Relaxed structures: Fm-3m K2SiF6(111) on P63/mmc InGaO3(0001)

2 cells of K2SiF6(111) on 6 of InGaO3(0001), with [10-1] along [01-10]; the film is strained by +2.9% and +2.9% in the plane and −1.8% along its normal. The learned potential PET-MAD placed the film on the substrate, for up to three pairs of terminations. DFT then relaxed up to 6 Å on each side of the interface, with the rest of the substrate held and the rest of the film rigid, and the same atoms of each slab alone.

The interface (48 F, 18 Ga, 18 In, 16 K, 54 O and 8 Si atoms), relaxed in r2SCAN+rVV10:
162
Lattice="-4.9823 -2.8765 0 4.9823 -8.6296 0 0 0 50.4" pbc="T T F"
O 1.264 -8.862 6.625
O -0.396 -5.986 6.625
O -2.057 -3.109 6.625
Ga 0.373 -7.459 7.325
Ga -1.288 -4.582 7.325
Ga -2.949 -1.706 7.325
O 0.043 -7.645 9.107
O -1.617 -4.769 9.107
O -3.278 -1.892 9.107
O 3.28 -7.694 9.189
O 1.619 -4.818 9.189
O -0.042 -1.941 9.189
In 3.279 -5.777 10.145
In 1.618 -2.9 10.145
In -0.042 -0.024 10.145
In 1.691 -8.611 10.301
In 0.03 -5.734 10.301
In -1.631 -2.858 10.301
O 0.01 -9.581 11.232
O -1.651 -6.705 11.232
O -3.312 -3.828 11.232
O 3.31 -9.593 11.308
O 1.65 -6.716 11.308
O -0.011 -3.84 11.308
Ga 0 -9.588 13.225
O 1.661 -8.629 13.225
Ga -1.661 -6.712 13.225
Ga 1.661 -6.712 13.225
O 0 -5.753 13.225
O 3.321 -5.753 13.225
Ga -3.322 -3.835 13.225
Ga 0 -3.835 13.225
O -1.661 -2.876 13.225
O 1.661 -2.876 13.225
Ga -1.661 -0.959 13.225
O 0 0 13.225
O 0 -9.588 15.181
O -1.661 -6.712 15.181
O 1.661 -6.712 15.181
O -3.322 -3.835 15.181
O 0 -3.835 15.181
O -1.661 -0.959 15.181
In 1.661 -8.629 16.232
In 0 -5.753 16.232
In 3.321 -5.753 16.232
In -1.661 -2.876 16.232
In 1.661 -2.876 16.232
In 0 0 16.232
O 0 -7.671 17.284
O 3.322 -7.671 17.284
O -1.661 -4.794 17.284
O 1.661 -4.794 17.284
O -3.321 -1.918 17.284
O 0 -1.918 17.284
O 1.661 -8.629 19.239
Ga 0 -7.671 19.239
Ga 3.322 -7.671 19.239
O 0 -5.753 19.239
O 3.321 -5.753 19.239
Ga -1.661 -4.794 19.239
Ga 1.661 -4.794 19.239
O -1.661 -2.876 19.239
O 1.661 -2.876 19.239
Ga -3.321 -1.918 19.239
Ga 0 -1.918 19.239
O 0 0 19.239
O 1.655 -10.549 21.227
O -0.012 -7.665 21.234
O 3.329 -7.657 21.154
O -1.658 -4.8 21.238
O 1.665 -4.79 21.159
O 0.009 -1.917 21.151
In 4.954 -8.641 22.141
In 1.639 -2.894 22.149
In 3.292 -5.76 22.163
In 1.703 -8.601 22.32
In -1.617 -2.851 22.328
In 0.039 -5.728 22.351
O -0.039 -9.594 23.347
O 1.71 -6.686 23.287
O -3.373 -3.865 23.333
O 0.058 -3.795 23.298
O -1.608 -0.928 23.271
O -1.719 -6.741 23.394
Ga -0.483 -9.85 25.092
Ga -2.183 -6.999 25.147
Ga -3.863 -4.125 25.062
O 0.198 -11.375 25.728
O -1.486 -8.533 25.793
O -3.014 -5.533 25.808
F 0.155 -9.31 28.129
K 2.533 -7.464 28.185
F 0.115 -5.862 28.231
F 2.188 -4.603 28.235
F 0.06 -3.445 28.32
F -2.75 -1.898 28.254
K -2.514 -4.665 28.397
F 0.124 -0.214 28.446
Si 0.851 -10.411 29.216
Si 0.805 -4.664 29.21
F 1.557 -9.117 30.072
F -0.526 -10.279 30.217
F 1.542 -5.876 30.153
F -0.555 -4.727 30.239
F 1.493 -3.484 30.236
K -0.829 -7.535 30.325
F -3.432 -2.871 30.331
K -0.857 -1.777 30.364
K 0.817 -10.389 32.677
K 0.817 -4.636 32.677
F 3.444 -9.182 32.773
F -1.525 -8.718 32.774
F 0.535 -7.517 32.773
F -1.538 -6.305 32.773
F -1.525 -2.965 32.774
F 0.535 -1.764 32.773
Si -0.844 -7.513 33.754
Si -0.844 -1.76 33.754
F -0.152 -8.72 34.735
F -2.223 -7.507 34.736
F -0.163 -6.308 34.735
F -0.152 -2.967 34.735
F -2.223 -1.754 34.736
F -0.163 -0.555 34.735
K 2.475 -7.512 34.833
K -2.507 -4.635 34.833
K -0.844 -7.513 37.157
K -0.844 -1.76 37.157
F 1.796 -8.718 37.254
F 3.856 -7.517 37.254
F 1.784 -6.305 37.254
F -3.186 -5.841 37.254
F -1.126 -4.64 37.254
F -3.199 -3.429 37.254
Si 2.477 -7.513 38.234
Si -2.505 -4.636 38.234
F 3.17 -8.72 39.215
F 1.099 -7.507 39.216
F 3.159 -6.308 39.215
F -1.813 -5.844 39.215
F -3.884 -4.631 39.216
F -1.824 -3.431 39.215
K 0.814 -10.388 39.313
K 0.814 -4.635 39.313
K 2.476 -7.516 41.649
K -2.507 -4.639 41.649
F 0.119 -9.192 41.792
F 0.124 -5.837 41.791
F 2.197 -4.635 41.794
F 0.119 -3.439 41.792
F -4.859 -2.96 41.791
F -2.785 -1.758 41.794
Si 0.812 -10.391 42.787
Si 0.812 -4.637 42.787
F -0.587 -10.393 43.735
F 1.507 -9.18 43.739
K -0.849 -7.515 43.75
F 1.511 -5.848 43.737
F -0.587 -4.64 43.735
F 1.507 -3.427 43.739
F -3.472 -2.971 43.737
K -0.85 -1.762 43.75

The strained slab of Fm-3m K2SiF6(111) alone (48 F, 16 K and 8 Si atoms), relaxed in r2SCAN+rVV10:
72
Lattice="-4.9823 -2.8765 0 4.9823 -8.6296 0 0 0 28.8" pbc="T T F"
F 0.101 -9.162 6.669
K 2.456 -7.497 6.665
F 0.096 -5.833 6.674
K -2.525 -4.619 6.666
F 2.196 -4.623 6.673
F 0.1 -3.41 6.67
F -4.885 -2.955 6.672
F -2.785 -1.746 6.675
Si 0.796 -10.373 7.619
Si 0.796 -4.62 7.619
F -0.591 -10.371 8.614
F 1.489 -9.174 8.617
F 1.487 -5.819 8.62
F -0.589 -4.617 8.616
F 1.49 -3.42 8.615
F -3.497 -2.943 8.619
K -0.865 -7.497 8.741
K -0.864 -1.743 8.741
K 0.802 -10.373 11.08
K 0.802 -4.62 11.08
F 3.43 -9.166 11.177
F -1.539 -8.702 11.177
F 0.521 -7.501 11.177
F -1.552 -6.289 11.177
F -1.539 -2.949 11.177
F 0.521 -1.748 11.177
Si -0.858 -7.497 12.158
Si -0.858 -1.743 12.158
F -0.166 -8.704 13.138
F -2.237 -7.491 13.14
F -0.177 -6.292 13.139
F -0.166 -2.951 13.138
F -2.237 -1.738 13.14
F -0.177 -0.539 13.139
K 2.461 -7.495 13.237
K -2.521 -4.619 13.237
K -0.858 -7.497 15.561
K -0.858 -1.744 15.561
F 1.782 -8.702 15.658
F 3.842 -7.501 15.657
F 1.77 -6.289 15.657
F -3.2 -5.825 15.658
F -1.14 -4.624 15.657
F -3.213 -3.413 15.657
Si 2.463 -7.497 16.638
Si -2.519 -4.62 16.638
F 3.156 -8.704 17.618
F 1.085 -7.491 17.62
F 3.145 -6.292 17.619
F -1.827 -5.828 17.618
F -3.898 -4.615 17.62
F -1.838 -3.415 17.619
K 0.8 -10.372 17.717
K 0.8 -4.619 17.717
K 2.462 -7.5 20.053
K -2.521 -4.623 20.053
F 0.105 -9.176 20.196
F 0.11 -5.82 20.195
F 2.183 -4.619 20.198
F 0.105 -3.423 20.196
F -4.873 -2.944 20.195
F -2.799 -1.742 20.198
Si 0.798 -10.374 21.191
Si 0.798 -4.621 21.191
F -0.601 -10.377 22.138
F 1.493 -9.164 22.143
F 1.497 -5.832 22.14
F -0.601 -4.624 22.138
F 1.493 -3.411 22.143
F -3.486 -2.955 22.14
K -0.864 -7.499 22.153
K -0.864 -1.746 22.153
